Relaxed structures: Ag2HgBr4

In Ag2HgBr4, one Br atom in 20 was replaced by Cl or Se. All runs used one cell of 35 atoms, in which the atoms and the lattice relaxed.

Ag2HgBr4 (I-42m), relaxed in HSE06:
{"group": "I-42m", "cell": {"a": 6.292, "c": 12.125}, "sites": [["Ag", "4d", 0, 0.5, 0.25], ["Br", "8i", 0.249, 0.249, 0.1202], ["Hg", "2a", 0, 0, 0]]}

Cl substituting for Br in Ag2HgBr4 (I-42m), 1 in 20, relaxed in HSE06:
35
Lattice="-9.4461 -3.1525 -6.0317 -3.171 9.4688 6.0599 9.4648 3.1342 -6.0507" pbc="T T T"
Ag -3.14 -0.007 -9.053
Ag -0.006 3.152 -9.065
Br -1.591 1.597 -7.491
Br 4.709 1.565 -7.498
Br 1.592 4.723 -7.515
Hg 3.144 3.147 -6.054
Hg -3.145 3.166 -6.022
Hg -3.155 9.446 -6.013
Br -4.721 1.605 -4.566
Br 1.571 1.574 -4.609
Br -1.583 4.726 -4.562
Br 4.717 4.704 -4.593
Br 1.577 7.883 -4.567
Br -7.895 -1.605 -4.534
Br -4.7 7.888 -4.523
Ag -3.167 -0.011 -3.015
Ag 0.003 3.138 -3.024
Ag -6.295 3.191 -3.011
Ag -3.116 6.329 -2.955
Ag 3.154 6.288 -3.026
Ag -0.031 9.417 -2.966
Br -1.565 1.555 -1.455
Br 1.584 4.709 -1.454
Cl -1.41 7.714 -1.532
Br 4.732 7.869 -1.466
Br -11.054 4.751 -1.428
Br -4.743 4.769 -1.431
Br -7.893 7.879 -1.442
Hg -6.332 6.316 0.029
Hg 0.033 6.274 0.015
Br -1.589 4.764 1.449
Br -4.759 7.899 1.465
Br 1.541 7.894 1.45
Ag -3.174 6.333 3.026
Ag -0.037 9.47 3.027

Cl substituting for Br in Ag2HgBr4 (I-42m), 1 in 20, relaxed in PBEsol:
35
Lattice="-8.9772 -2.9934 -5.969 -3.0078 8.9913 5.987 8.9891 2.9821 -5.9815" pbc="T T T"
Hg 0.008 -0.012 -11.943
Ag -2.996 -0.002 -8.959
Ag -0.016 3.005 -8.967
Br -4.59 -1.404 -7.373
Br -1.419 1.42 -7.374
Br 1.407 4.594 -7.391
Hg -2.992 3.008 -5.959
Hg 2.982 2.995 -5.994
Br -4.586 1.426 -4.558
Br 1.398 1.389 -4.608
Br -1.405 4.588 -4.558
Br 4.578 4.57 -4.588
Br 1.399 7.393 -4.561
Br -7.405 -1.428 -4.524
Br -4.56 7.395 -4.521
Ag -3.003 -0.014 -2.991
Ag -5.982 3.033 -2.981
Ag 0.007 2.972 -3.004
Ag 2.996 5.974 -2.993
Ag -2.954 6.017 -2.932
Ag -0.03 8.947 -2.937
Cl -1.434 7.426 -1.463
Br -1.584 1.577 -1.406
Br -10.401 4.414 -1.382
Br -4.406 4.435 -1.383
Br 1.597 4.374 -1.408
Br 4.392 7.574 -1.406
Br 1.567 10.386 -1.39
Hg -6.013 6.001 0.024
Hg 0.036 5.955 0.024
Br -1.613 4.426 1.393
Br -4.41 7.6 1.396
Br 1.563 7.598 1.397
Ag -3.019 6.014 2.996
Ag -0.031 9.001 2.995

Cl substituting for Br in Ag2HgBr4 (I-42m), 1 in 20, relaxed in r2SCAN:
35
Lattice="-9.1031 -3.0373 -6.0762 -3.0295 9.0968 6.0769 9.1035 3.0376 -6.0773" pbc="T T T"
Hg -0.004 -0.002 -12.144
Ag -3.05 -0.002 -9.111
Ag -0.018 3.054 -9.118
Br -4.653 -1.435 -7.487
Br -1.45 1.449 -7.494
Br 1.437 4.657 -7.508
Hg 3.028 3.049 -6.106
Hg -3.024 3.053 -6.063
Br 1.428 1.421 -4.727
Br -4.634 1.451 -4.667
Br 4.629 4.628 -4.68
Br -7.513 -1.467 -4.623
Br -1.437 4.643 -4.646
Br -4.598 7.494 -4.624
Br 1.425 7.51 -4.647
Ag -3.034 -0.013 -3.059
Ag 0.009 2.999 -3.068
Ag -6.051 3.07 -3.042
Ag -2.978 6.12 -2.964
Ag 3.038 6.062 -3.041
Ag -0.052 9.057 -2.967
Br -1.592 1.582 -1.421
Br 1.605 4.44 -1.429
Br -10.542 4.467 -1.417
Br -4.468 4.499 -1.403
Cl -1.444 7.52 -1.437
Br 4.471 7.668 -1.417
Br 1.598 10.535 -1.423
Hg 0.051 6.02 0.041
Hg -6.096 6.064 0.017
Br -1.619 4.48 1.396
Br -4.458 7.678 1.368
Br 1.59 7.687 1.395
Ag -3.06 6.091 3.033
Ag -0.026 9.122 3.03

Se substituting for Br in Ag2HgBr4 (I-42m), 1 in 20, spin-polarized, relaxed in HSE06:
35
Lattice="-9.2004 -2.9076 -6.2562 -3.1659 9.2283 6.1478 9.1228 2.9612 -6.1633" pbc="T T T"
Ag -3.074 0.073 -9.388
Ag 0.027 3.152 -9.427
Br -4.624 -1.376 -7.665
Br -1.571 1.648 -7.746
Br 1.5 4.646 -7.699
Hg -3.175 3.14 -6.26
Hg 2.932 2.984 -6.224
Br -7.606 -1.501 -4.772
Br 1.426 7.609 -4.795
Br -4.693 7.682 -4.753
Br -4.636 1.581 -4.696
Br 4.534 4.501 -4.743
Br -1.595 4.691 -4.74
Br 1.445 1.526 -4.593
Ag -6.102 3.274 -3.156
Ag -0.457 8.72 -3.215
Ag -3.201 -0.091 -3.088
Ag 2.954 6.022 -3.141
Ag -2.715 6.541 -3.126
Ag -0.134 3.138 -3.046
Br -4.515 4.937 -1.675
Br 1.084 10.511 -1.663
Br -10.804 4.743 -1.594
Br -1.662 1.494 -1.488
Br 4.45 7.582 -1.461
Br 1.356 4.686 -1.42
Se -1.913 8.038 -1.232
Hg -0.032 -0.007 -0.072
Hg -6.198 6.29 -0.117
Hg -0.299 6.407 -0.142
Br -1.534 4.559 1.439
Br 1.486 7.637 1.496
Br -4.659 7.707 1.512
Ag -3.086 6.049 3.028
Ag -0.043 9.196 3.045

Se substituting for Br in Ag2HgBr4 (I-42m), 1 in 20, spin-polarized, relaxed in PBEsol:
35
Lattice="-8.796 -2.8197 -6.1626 -2.9755 8.8027 6.0499 8.7134 2.8677 -6.0576" pbc="T T T"
Ag 0.08 3.018 -9.275
Ag -2.907 0.058 -9.242
Br -4.525 -1.234 -7.556
Br -1.441 1.539 -7.603
Br 1.346 4.521 -7.511
Hg -3.112 3.015 -6.174
Hg -3.032 8.806 -6.18
Hg 2.859 2.837 -6.122
Br -7.129 -1.424 -4.692
Br -4.522 1.389 -4.659
Br 4.419 4.415 -4.683
Br -1.462 4.541 -4.689
Br -4.505 7.204 -4.686
Br 1.309 7.202 -4.742
Br 1.291 1.42 -4.534
Ag -5.89 3.074 -3.109
Ag 2.804 5.744 -3.069
Ag -0.402 8.214 -3.055
Ag -3.004 -0.061 -3.036
Ag -0.117 3.053 -2.964
Ag -2.483 6.221 -2.981
Br -4.241 4.573 -1.664
Br 1.207 9.971 -1.65
Br -10.174 4.379 -1.574
Br 4.164 7.4 -1.463
Br -1.615 1.48 -1.417
Br 1.399 4.399 -1.301
Se -1.97 7.83 -1.156
Hg -5.902 5.99 -0.152
Hg -0.343 6.159 -0.2
Br -1.499 4.231 1.356
Br -4.325 7.421 1.423
Br 1.541 7.381 1.387
Ag -2.884 5.762 2.941
Ag 0.018 8.784 2.968

Se substituting for Br in Ag2HgBr4 (I-42m), 1 in 20, spin-polarized, relaxed in r2SCAN:
35
Lattice="-8.8944 -2.8636 -6.2907 -3.0305 8.9246 6.2137 8.8333 2.8789 -6.2002" pbc="T T T"
Ag -2.892 0.055 -9.461
Ag 0.124 3.021 -9.473
Br -4.543 -1.252 -7.718
Br -1.485 1.583 -7.746
Br 1.395 4.535 -7.659
Hg -3.209 3.025 -6.315
Hg 2.885 2.828 -6.246
Br 1.385 7.296 -4.87
Br -7.232 -1.479 -4.796
Br 4.465 4.433 -4.817
Br -1.508 4.557 -4.828
Br -4.549 7.286 -4.775
Br -4.579 1.416 -4.73
Br 1.32 1.446 -4.609
Ag -3.054 -0.096 -3.085
Ag -5.924 3.138 -3.113
Ag 2.83 5.745 -3.141
Ag -2.472 6.263 -3.077
Ag -0.361 8.263 -3.148
Ag -0.134 3.118 -3.021
Br -4.267 4.664 -1.637
Br 1.184 10.071 -1.63
Br -10.319 4.442 -1.542
Br 4.186 7.471 -1.492
Br -1.636 1.484 -1.444
Br 1.382 4.471 -1.3
Se -1.952 7.894 -1.234
Hg -5.947 6.119 -0.138
Hg -0.374 6.246 -0.14
Br -1.514 4.296 1.404
Br 1.52 7.443 1.461
Br -4.389 7.518 1.499
Ag -2.91 5.825 3.049
Ag 0.007 8.89 3.085
Hg -3.021 8.885 6.186
